Relaxed surfaces of ThMnCo4 (Cmmm)

Miller indices refer to the conventional cell with roughly a = 5.0 Å, b = 8.7 Å, c = 4.0 Å. A slab's termination, or an adsorbate's site, needn't be the most stable one. Unless it was free, the lattice is the bulk crystal's, which may come from another functional.

A (010) slab (12 Co, 3 Mn and 3 Th atoms, net moment 29.2 μB), relaxed in r2SCAN with the first 6 atoms held:
18
Lattice="3.9469 0 0 0 5.0082 0 0 0 27.4751" pbc="T T F"
Mn 1.973 0 12.366
Th 0 2.504 12.366
Co 0 0 14.179
Co 1.973 1.252 14.644
Co 1.973 3.756 14.644
Co 0 2.504 15.109
Th 0 0 7.917
Mn 1.973 2.504 7.95
Co 0 2.504 9.476
Co 1.973 1.253 10.137
Co 1.973 3.755 10.137
Co 0 0 10.524
Mn 1.973 2.504 16.921
Th 0 0 16.994
Co 0 2.504 18.924
Co 1.973 1.222 19.085
Co 1.973 3.786 19.085
Co 0 0 19.765

A (041) slab (48 Co, 12 Mn and 12 Th atoms, net moment 113.9 μB), relaxed in r2SCAN:
72
Lattice="5.0082 0 0 0 18.2285 0 0 0 27.4581" pbc="T T F"
Th 0 17.448 8.076
Mn 0 10.578 8.582
Mn 2.504 1.402 8.779
Co 0 13.073 8.848
Co 2.504 3.949 8.888
Co 1.26 15.229 8.923
Co 3.748 15.229 8.923
Co 1.219 6.059 9.043
Co 3.789 6.059 9.043
Co 0 8.101 9.239
Th 2.504 12.655 9.417
Co 2.504 17.198 9.495
Th 0 3.334 9.648
Co 2.504 7.788 9.953
Co 1.232 9.645 10.638
Co 3.776 9.645 10.638
Co 0 16.796 10.595
Co 1.256 0.537 10.865
Co 3.752 0.537 10.865
Mn 2.504 5.135 10.938
Mn 0 14.261 10.885
Co 0 11.689 10.998
Co 2.504 2.573 11.183
Th 0 6.811 11.667
Co 2.504 11.185 11.883
Th 2.504 15.873 11.86
Co 0 2.066 12.164
Mn 2.504 8.549 12.63
Co 1.248 13.035 12.66
Co 3.761 13.035 12.66
Co 1.257 3.935 12.816
Co 3.751 3.935 12.816
Mn 0 17.751 12.916
Co 0 15.248 13.244
Co 2.504 5.923 13.374
Th 0 10.279 13.609
Th 2.504 1.117 13.849
Co 0 5.473 14.084
Co 2.504 14.376 14.214
Mn 2.504 11.874 14.542
Co 1.247 7.461 14.642
Co 3.761 7.461 14.642
Mn 0 2.847 14.828
Co 1.256 16.589 14.798
Co 3.752 16.589 14.798
Co 2.504 9.329 15.294
Co 0 0.211 15.575
Th 0 13.751 15.598
Th 2.504 4.585 15.791
Co 0 8.823 16.275
Mn 0 6.261 16.52
Co 2.504 17.935 16.461
Co 1.248 10.858 16.593
Co 3.761 10.858 16.593
Mn 2.504 15.364 16.574
Co 1.272 1.751 16.82
Co 3.736 1.751 16.82
Co 2.504 12.829 16.863
Co 0 3.608 17.505
Th 2.504 8.062 17.81
Co 0 12.426 17.963
Th 0 16.969 18.041
Co 2.504 3.294 18.219
Co 1.285 5.337 18.415
Co 3.723 5.337 18.415
Co 1.244 14.395 18.535
Co 3.764 14.395 18.535
Co 0 7.447 18.57
Co 2.504 16.552 18.61
Mn 0 9.994 18.679
Mn 2.504 0.817 18.876
Th 2.504 12.176 19.382

A (130) slab (40 Co, 10 Mn and 10 Th atoms, net moment 95.1 μB), relaxed in r2SCAN with the first 16 atoms held:
60
Lattice="3.9469 0 0 0 17.572 0 0 0 28.6055" pbc="T T F"
Mn 1.973 2.141 13.004
Co 1.973 6.534 13.004
Mn 1.973 10.927 13.004
Co 1.973 15.32 13.004
Co 0 5.705 14.051
Co 0 14.491 14.051
Th 0 0 14.303
Co 1.973 4.393 14.303
Th 0 8.786 14.303
Co 1.973 13.179 14.303
Co 0 3.081 14.555
Co 0 11.867 14.555
Co 1.973 2.252 15.601
Mn 1.973 6.645 15.601
Co 1.973 11.038 15.601
Mn 1.973 15.431 15.601
Mn 1.973 2.209 7.723
Co 1.973 15.022 8.087
Co 0 14.27 9.097
Th 0 17.384 9.063
Co 0 2.87 9.218
Co 1.973 4.202 9.227
Co 0 5.519 9.233
Th 0 8.653 9.244
Co 1.973 12.892 9.164
Co 0 11.611 9.331
Co 1.973 2.035 10.365
Mn 1.973 6.474 10.427
Co 1.973 10.805 10.367
Mn 1.973 15.241 10.43
Co 0 1.159 11.408
Co 0 9.922 11.492
Th 0 4.261 11.706
Co 1.973 8.686 11.72
Th 0 13.023 11.713
Co 0 16.113 11.738
Co 1.973 17.478 11.677
Co 0 7.287 11.77
Co 0 10.299 16.797
Co 1.973 0.101 16.904
Co 0 1.445 16.883
Th 0 4.521 16.874
Co 1.973 8.887 16.905
Th 0 13.344 16.926
Co 0 7.613 17.188
Co 0 16.487 17.179
Mn 1.973 2.309 18.159
Co 1.973 6.742 18.233
Mn 1.973 11.119 18.173
Co 1.973 15.576 18.219
Co 0 12.095 19.346
Co 1.973 13.43 19.343
Co 0 14.774 19.302
Co 1.973 4.564 19.431
Co 0 5.877 19.366
Th 0 9.012 19.446
Co 0 3.248 19.485
Th 0 0.184 19.576
Co 1.973 2.296 20.49
Mn 1.973 6.654 20.815

A (131) slab (40 Co, 10 Mn and 10 Th atoms, net moment 95 μB), relaxed in r2SCAN with the first 14 atoms held:
60
Lattice="8.786 0 0 0.2216 9.4494 0 0 0 26.4677" pbc="T T F"
Co 4.393 1.649 12.149
Co 8.897 6.373 12.149
Co 3.081 3.436 13.023
Co 7.585 8.16 13.023
Mn 2.141 0.935 13.234
Co 6.534 0.935 13.234
Th 8.786 3.297 13.234
Co 2.252 5.659 13.234
Mn 6.645 5.659 13.234
Th 4.504 8.022 13.234
Co 5.705 3.159 13.444
Co 1.422 7.883 13.444
Co 8.675 0.221 14.319
Co 4.393 4.946 14.319
Co 0.41 9.024 8.177
Mn 2.344 3.716 8.849
Th 0.271 6.154 8.844
Th 4.54 1.374 8.87
Mn 6.819 8.395 8.869
Co 7.575 1.362 9.009
Co 3.338 6.101 8.996
Co 2.49 8.375 9.049
Co 1.53 1.302 9.073
Co 6.648 3.637 9.101
Co 5.909 5.912 9.073
Co 0.166 2.994 10.003
Co 4.65 7.728 10.005
Co 3.208 0.101 10.832
Co 7.696 4.818 10.781
Co 2.294 2.325 11.047
Co 1.462 4.694 10.977
Co 6.743 7.002 11.028
Th 0.259 9.351 11.023
Co 5.963 9.431 10.993
Mn 6.655 2.314 11.11
Th 4.531 4.664 11.073
Mn 2.388 7.02 11.119
Mn 2.116 4.299 15.349
Th 4.245 1.968 15.444
Co 6.547 4.317 15.439
Th 8.758 6.655 15.395
Co 2.209 8.994 15.421
Mn 6.635 9.005 15.358
Co 7.326 1.888 15.475
Co 3.041 6.625 15.49
Co 1.074 1.768 15.636
Co 5.594 6.501 15.687
Co 8.64 3.591 16.462
Co 4.338 8.325 16.465
Co 2.752 0.568 17.395
Co 2.013 2.944 17.419
Co 7.381 5.406 17.395
Co 6.642 7.682 17.367
Co 5.493 0.507 17.459
Co 1.166 5.218 17.472
Th 8.528 0.495 17.598
Mn 6.471 2.924 17.599
Th 4.233 5.165 17.624
Mn 2.159 7.603 17.619
Co 4.094 2.295 18.291
